Relaxed structures from a DFT study of an N dangling bond (backed by three Ga) near the interface of SiO2 on the polar faces of GaN

They can include metastable forms and reference structures, such as a clean host or a free molecule. Learned potentials proposed many of the starting structures, and made any amorphous part.

A periodic cell (Ga158H11N150O146Si66, charge -1), relaxed in HSE06:
531
Lattice="11.0371 11.4701 0 -11.9201 11.4701 0 0.483 -0.349 25.1699" pbc="T T T"
N -9.169 8.863 0.449
N -3.017 7.217 0.519
N 2.309 8.859 0.455
N -3.458 18.686 0.519
N -6.881 11.135 0.61
N 4.595 11.128 0.627
N -2.095 4.198 0.716
N 3.224 5.747 0.74
N 0.124 6.494 0.734
N -6.063 8.025 0.704
N 5.412 8.022 0.707
N -2.523 15.665 0.706
N 2.788 17.217 0.731
N -0.313 17.965 0.74
N -0.768 9.58 0.839
N -3.764 10.377 0.839
N -5.671 16.358 0.772
N 5.809 16.364 0.759
N -1.207 21.046 0.84
N -1.168 1.202 0.925
N 1.011 3.481 0.867
N 7.72 10.363 0.866
N -10.03 11.942 0.862
N 1.453 11.942 0.863
N -1.608 12.681 0.919
N 6.757 13.408 0.916
N 0.575 14.951 0.864
N -4.724 13.436 1.034
N -7.806 14.209 0.982
N 3.672 14.203 0.982
Ga -7.392 9.379 1.221
Ga 4.077 9.358 1.233
Ga -3.463 5.452 1.274
Ga 1.887 7.074 1.281
Ga -1.222 7.753 1.26
Ga -4.279 8.582 1.326
Ga 7.201 8.551 1.335
Ga -10.443 10.101 1.326
Ga 1.029 10.102 1.324
Ga -3.905 16.896 1.265
Ga 1.446 18.55 1.277
Ga -1.665 19.214 1.263
Ga 2.773 4.002 1.448
Ga -0.352 4.753 1.376
Ga 5.008 6.202 1.383
Ga 6.318 11.595 1.402
Ga -5.144 11.677 1.358
Ga -8.187 12.372 1.356
Ga 3.277 12.366 1.369
Ga -2.994 13.905 1.433
Ga 2.324 15.478 1.447
Ga -0.799 16.217 1.372
Ga 4.561 17.691 1.381
Ga 0.567 1.715 1.51
Ga -2.501 2.447 1.451
Ga -2.036 10.915 1.492
Ga 9.457 10.899 1.504
Ga 0.114 13.186 1.506
Ga -6.01 14.639 1.55
Ga 5.439 14.67 1.537
N -7.39 9.326 3.225
N 4.091 9.331 3.233
N -0.336 4.735 3.332
N -3.42 5.505 3.264
N -6.491 6.267 3.322
N 4.984 6.274 3.326
N 1.897 7.058 3.263
N -1.227 7.785 3.25
N -4.285 8.543 3.281
N 7.19 8.547 3.289
N -10.458 10.08 3.289
N 1.024 10.08 3.288
N -8.245 12.371 3.342
N 3.24 12.371 3.346
N -0.766 16.21 3.331
N -3.858 16.977 3.265
N 1.46 18.53 3.26
N -1.669 19.258 3.254
N 0.58 1.688 3.43
N -2.528 2.449 3.402
N 2.758 3.99 3.382
N -2.061 10.856 3.421
N 9.418 10.856 3.428
N -5.174 11.575 3.368
N 6.311 11.601 3.36
N 0.15 13.157 3.428
N -2.934 13.929 3.428
N 5.427 14.673 3.45
N 2.328 15.46 3.38
N -6.078 14.695 3.489
Ga 0.119 6.535 3.908
Ga -2.973 7.273 3.936
Ga -6.063 8.066 3.919
Ga 5.413 8.06 3.927
Ga -9.127 8.828 3.932
Ga 2.348 8.826 3.935
Ga -0.74 9.554 3.943
Ga -4.726 13.382 3.944
Ga -0.319 18.004 3.905
Ga -3.413 18.736 3.939
Ga -1.177 21.019 3.95
Ga -1.19 1.18 4.029
Ga 0.998 3.485 4.002
Ga -2.106 4.253 3.969
Ga -5.163 5.01 3.984
Ga 3.218 5.78 3.952
Ga -3.847 10.329 3.969
Ga 7.637 10.322 3.975
Ga -6.929 11.09 3.959
Ga 4.544 11.089 3.967
Ga -10.005 11.857 3.966
Ga 1.47 11.857 3.967
Ga -1.629 12.653 4.028
Ga 6.749 13.381 4.016
Ga -7.84 14.162 4.012
Ga 3.641 14.162 4.008
Ga 0.557 14.954 3.999
Ga -2.54 15.72 3.97
Ga -5.605 16.48 3.987
Ga 2.775 17.254 3.951
N 0.993 3.468 5.935
N -2.109 4.251 5.92
N -5.174 5.008 5.932
N 3.227 5.77 5.901
N 0.126 6.527 5.883
N -2.973 7.281 5.902
N -6.053 8.056 5.897
N 5.425 8.058 5.903
N -9.128 8.833 5.897
N 2.351 8.834 5.899
N -0.729 9.56 5.901
N -3.839 10.324 5.932
N 7.635 10.329 5.932
N -6.939 11.093 5.932
N 4.546 11.095 5.932
N -10.029 11.856 5.923
N 1.456 11.856 5.923
N -4.745 13.391 5.925
N 0.557 14.939 5.933
N -2.546 15.729 5.927
N -5.614 16.487 5.94
N 2.788 17.24 5.899
N -0.313 18 5.882
N -3.414 18.756 5.905
N -1.173 21.032 5.905
N -1.627 12.634 5.981
N 9.843 12.639 5.977
N 6.732 13.391 5.952
N -7.852 14.168 5.967
N 3.636 14.17 5.959
Ga -0.332 4.738 6.53
Ga 1.906 7.043 6.503
Ga -1.209 7.796 6.533
Ga -2.063 10.823 6.54
Ga 9.415 10.823 6.544
Ga -5.162 11.611 6.545
Ga -2.987 13.926 6.516
Ga 8.498 13.928 6.537
Ga -6.057 14.688 6.532
Ga -0.772 16.208 6.53
Ga 1.464 18.515 6.503
Ga -1.65 19.265 6.535
Ga 0.595 1.677 6.564
Ga 2.749 4 6.556
Ga -3.426 5.516 6.59
Ga -6.495 6.279 6.568
Ga 4.984 6.277 6.571
Ga -4.29 8.553 6.565
Ga 7.188 8.551 6.569
Ga -7.365 9.317 6.569
Ga 4.112 9.315 6.573
Ga 1.014 10.085 6.57
Ga 6.315 11.603 6.567
Ga -8.27 12.367 6.553
Ga 3.21 12.368 6.554
Ga 0.154 13.147 6.563
Ga 5.416 14.693 6.555
Ga 2.308 15.471 6.554
Ga -3.866 16.987 6.592
Ga 0.574 21.556 6.57
N 1.926 7.047 8.434
N 1.486 18.516 8.433
N 0.606 1.669 8.523
N 2.715 4.014 8.498
N -0.34 4.717 8.476
N 4.986 6.275 8.537
N -1.217 7.799 8.49
N -4.282 8.556 8.533
N 7.197 8.558 8.536
N -7.352 9.313 8.55
N 1.015 10.093 8.549
N -2.043 10.809 8.494
N 9.434 10.811 8.496
N -5.155 11.609 8.513
N 6.323 11.609 8.525
N -8.28 12.371 8.508
N 3.201 12.373 8.508
N 0.168 13.14 8.524
N -2.999 13.926 8.454
N 8.479 13.925 8.466
N -6.076 14.701 8.492
N 5.403 14.7 8.504
N 2.277 15.483 8.496
N -0.778 16.188 8.476
N 4.547 17.743 8.534
N -1.658 19.269 8.492
N 0.573 21.562 8.549
N -3.448 5.51 8.556
N 4.126 9.316 8.552
N -3.888 16.983 8.559
Ga 0.157 6.522 8.996
Ga -1.654 12.645 8.999
Ga 9.827 12.644 9.008
Ga -7.868 14.2 9.047
Ga -0.283 17.991 8.996
Ga -2.108 4.222 9.124
Ga 2.331 8.796 9.136
Ga -6.93 11.134 9.109
Ga 4.546 11.134 9.118
Ga -4.756 13.42 9.111
Ga 6.722 13.419 9.125
Ga 3.607 14.2 9.056
Ga -2.549 15.69 9.117
Ga 1.891 20.266 9.134
Ga 0.975 3.462 9.178
Ga 3.213 5.774 9.172
Ga -2.968 7.285 9.192
Ga -6.017 8.025 9.198
Ga 5.462 8.025 9.2
Ga -0.732 9.545 9.199
Ga -3.807 10.343 9.152
Ga 7.673 10.341 9.163
Ga -10.013 11.865 9.219
Ga 1.465 11.866 9.219
Ga 0.535 14.932 9.178
Ga -5.657 16.454 9.228
Ga 5.821 16.456 9.235
Ga 2.773 17.244 9.171
Ga -3.409 18.755 9.195
Ga -1.172 21.014 9.201
N 0.219 6.521 10.864
N -1.687 12.655 10.879
N 9.792 12.655 10.886
N -7.934 14.23 10.934
N 3.544 14.23 10.941
N -0.221 17.992 10.864
N -2.125 4.206 11.064
N 3.224 5.768 11.097
N 2.371 8.802 11.086
N -3.739 10.369 11.103
N 7.74 10.37 11.111
N -6.945 11.151 11.096
N 4.532 11.151 11.102
N -4.797 13.427 11.065
N 6.681 13.427 11.074
N -2.565 15.677 11.058
N 2.784 17.237 11.096
N 1.931 20.272 11.085
N 0.895 3.431 11.202
N -2.971 7.271 11.172
N -5.996 8.051 11.221
N 5.483 8.053 11.222
N -0.689 9.487 11.241
N 0.454 14.901 11.203
N -5.706 16.427 11.247
N -3.413 18.742 11.175
N -1.13 20.957 11.242
N -9.992 11.876 11.281
N 1.486 11.876 11.28
N 5.773 16.427 11.25
Ga -7.351 9.342 11.452
Ga 4.126 9.341 11.457
Ga -0.378 4.843 11.597
Ga -3 13.885 11.646
Ga -0.82 16.313 11.594
Ga 0.436 1.577 11.682
Ga -1.133 7.599 11.656
Ga -1.942 10.91 11.659
Ga 9.538 10.908 11.668
Ga -5.122 11.632 11.681
Ga 6.355 11.631 11.69
Ga -8.174 12.518 11.717
Ga 3.302 12.518 11.722
Ga -0.008 13.046 11.682
Ga 8.479 13.885 11.653
Ga -6.202 14.589 11.706
Ga 5.275 14.59 11.714
Ga -1.574 19.068 11.658
Ga 2.716 3.998 11.775
Ga -3.461 5.45 11.762
Ga 1.891 7.001 11.774
Ga 2.272 15.47 11.78
Ga -3.902 16.918 11.759
Ga 1.451 18.471 11.773
Ga -4.21 8.624 11.873
Ga 7.268 8.622 11.878
Ga 1.093 10.034 11.914
Ga 0.653 21.503 11.913
Ga 4.911 6.268 11.951
Ga 4.469 17.739 11.953
O -0.854 6.037 13.053
O -1.295 17.508 13.051
O -0.967 11.799 13.167
O 10.507 11.793 13.174
O -7.049 13.523 13.194
O 4.43 13.527 13.201
H 2.724 3.927 13.305
H 1.669 6.941 13.287
H 2.282 15.404 13.31
H 1.232 18.406 13.287
O -5.275 11.323 13.424
O 6.198 11.32 13.432
O -2.971 13.469 13.411
O 8.503 13.464 13.417
O -3.736 16.769 13.55
O -3.297 5.306 13.553
O -4.081 8.957 13.664
O 7.391 8.955 13.67
O -10.006 9.758 13.659
O 1.47 9.763 13.66
O 4.78 6.39 13.777
O 4.34 17.848 13.781
Si -1.879 5.575 14.238
Si -2.097 12.403 14.232
Si 9.378 12.398 14.238
Si -2.32 17.045 14.236
Si -4.409 10.374 14.382
Si 7.064 10.371 14.39
O -2.986 11.133 14.729
O 8.488 11.13 14.736
Si -6.977 13.888 14.798
Si 4.503 13.891 14.805
O 3.139 8.065 14.932
Si -9.105 9.48 14.947
O -5.876 15.095 14.878
O 5.607 15.096 14.885
O 2.707 19.533 14.926
O -1.348 4.249 14.967
Si 2.37 9.485 14.95
O -7.941 10.621 14.97
O 3.536 10.624 14.973
O -1.781 15.723 14.967
Si 3.916 6.662 15.113
Si 3.48 18.129 15.118
O 2.805 5.473 15.296
O -1.867 6.819 15.275
O -8.426 14.376 15.322
O 3.055 14.379 15.329
O 2.366 16.944 15.314
O -2.315 18.29 15.271
O -1.338 13.15 15.447
O -0.9 1.677 15.452
O 0.969 3.495 15.674
O -5.377 10.248 15.689
O 6.097 10.249 15.698
O -6.515 12.66 15.726
O 4.964 12.662 15.732
O 0.53 14.967 15.691
Si -0.596 3.198 15.928
Si 2.479 4.017 15.914
Si -1.037 14.669 15.931
Si 2.04 15.487 15.93
O -4.113 5.822 16.034
Si -6.746 11.071 15.971
Si 4.729 11.074 15.976
O -4.563 17.292 16.028
Si -5.154 15.767 16.166
Si 6.329 15.768 16.172
O 1.507 9.565 16.3
O 1.069 21.022 16.296
Si -2.967 6.926 16.441
Si -3.416 18.394 16.436
O -6.7 6.757 16.533
O 4.77 6.755 16.529
O -3.301 8.499 16.669
O 8.168 8.498 16.665
O -4.027 14.752 16.702
O 7.455 14.751 16.709
O -1.441 21.309 16.849
O -0.998 9.857 16.862
O -6.304 15.893 17.304
O 5.18 15.895 17.311
O -1.136 3.332 17.466
O 2.611 4.121 17.496
Si -2.474 9.633 17.497
Si 0.474 9.582 17.512
Si 9.005 9.628 17.489
O -7.229 10.791 17.485
O 4.239 10.796 17.49
O -1.584 14.799 17.467
O 2.177 15.583 17.513
Si 0.03 21.03 17.503
O -3.391 10.951 17.686
O 8.099 10.954 17.681
Si 5.259 5.914 17.85
O -2.369 6.444 17.862
Si 4.824 17.387 17.855
O -2.819 17.913 17.858
Si -2.663 3.186 18.047
Si -3.112 14.655 18.044
O 0.516 8.157 18.301
O 0.068 19.603 18.288
O -10.598 10.76 18.525
O 0.89 10.785 18.53
O -4.88 6.41 18.684
O 6.591 6.41 18.678
O -3.361 13.271 18.816
O 8.127 13.271 18.82
Si 2.734 4.853 18.91
O 4.054 5.8 18.912
Si 2.301 16.322 18.923
O 3.618 17.273 18.918
O -2.113 9.187 19.015
O 9.364 9.183 19.008
Si -7.049 11.272 19.02
Si 4.434 11.277 19.024
Si -3.923 11.77 18.996
Si 7.563 11.77 18.989
O -3.123 4.344 19.092
Si -3.347 5.952 19.06
O 5.975 11.729 19.148
O -3.574 15.813 19.087
Si -3.797 17.42 19.056
O 1.448 5.79 19.199
O -5.51 11.728 19.16
O 1.013 17.255 19.214
O -7.946 12.603 19.261
O 3.55 12.612 19.28
Si 0.983 7.288 19.591
Si 0.534 18.753 19.591
O 2.885 3.63 19.93
O -7.463 10.025 19.992
O 4.021 10.034 20.004
Si -10.74 11.308 20.05
O 2.46 15.104 19.951
Si 0.746 11.314 20.062
O 1.621 1.381 20.243
O 2.266 8.029 20.228
O 1.806 19.512 20.228
O -3.332 11.071 20.336
O 8.144 11.069 20.333
O 1.21 12.848 20.286
Si -8.817 13.543 20.264
Si 2.686 13.55 20.291
O -2.879 6.609 20.448
Si -2.054 10.095 20.364
Si 9.421 10.088 20.357
O -3.33 18.078 20.443
O -0.789 11.088 20.484
O 10.686 11.078 20.483
O -0.254 7.127 20.646
O -0.707 18.596 20.64
Si -8.617 9.362 20.937
Si 2.867 9.354 20.937
O 1.673 10.436 21.042
O -9.8 10.458 21.041
Si -1.716 7.353 21.297
Si -2.168 18.82 21.293
O -2.004 8.938 21.472
O -2.461 20.405 21.468
O -8.006 13.629 21.647
O 3.525 13.649 21.663
O -6.631 11.479 22.352
O 4.913 11.515 22.362
O -8.246 8.904 22.453
O 3.247 8.908 22.453
O -1.833 6.746 22.815
Si -7.125 12.933 22.792
Si 4.392 12.954 22.817
O -2.286 18.226 22.813
O -5.764 8.974 23.442
O 5.719 8.966 23.44
O 1.151 7.64 23.529
O -5.909 13.698 23.51
O 4.491 15.965 23.512
O 0.691 19.126 23.535
O -1.688 2.246 23.632
O 4.969 4.499 23.555
O -0.411 4.608 23.562
O 2.356 5.033 23.582
O -2.056 13.739 23.558
O 5.602 13.727 23.575
O -0.869 16.115 23.553
O 1.9 16.522 23.577
O -3.107 4.425 23.654
O -4.505 6.573 23.669
O 6.975 6.584 23.665
O -4.108 11.195 23.731
O -3.555 15.882 23.662
O 1.111 1.176 23.752
O 4.27 6.923 23.827
O -3.144 8.634 23.84
O 8.328 8.643 23.847
Si 2.321 8.69 23.791
Ga -5.852 10.733 23.792
Ga 5.604 10.705 23.806
O 7.348 11.225 23.834
O 0.684 12.638 23.753
O 3.838 18.393 23.823
Si 1.866 20.171 23.79
Ga 0.795 5.892 23.948
Si -2.948 7.053 23.949
O -9.801 10.206 23.878
O 1.699 10.199 23.883
O -1.55 10.651 23.852
O 9.906 10.659 23.851
O -8.245 12.539 23.96
O 3.26 12.524 23.962
Ga -5.29 15.383 24.012
Ga 6.168 15.489 23.978
Ga 0.337 17.378 23.951
Si -3.396 18.523 23.95
Ga -0.629 0.899 24.122
Si -1.678 3.782 24.064
Si 3.802 5.382 24.117
Si -5.738 7.573 24.106
Si 5.737 7.56 24.109
Ga -1.073 12.374 24.12
Si -2.115 15.249 24.054
Si 3.346 16.865 24.106
Si -3.026 10.174 24.243
Si 8.445 10.17 24.269
Si 1.883 11.749 24.275
Si -9.606 11.753 24.276
H 1.508 3.077 25.016
H -0.347 9.359 24.995
H 1.066 14.544 25.013
H -0.78 20.817 24.995
H 7.211 13.024 25.062
H -7.234 13.874 25.139
H 4.231 13.869 25.138
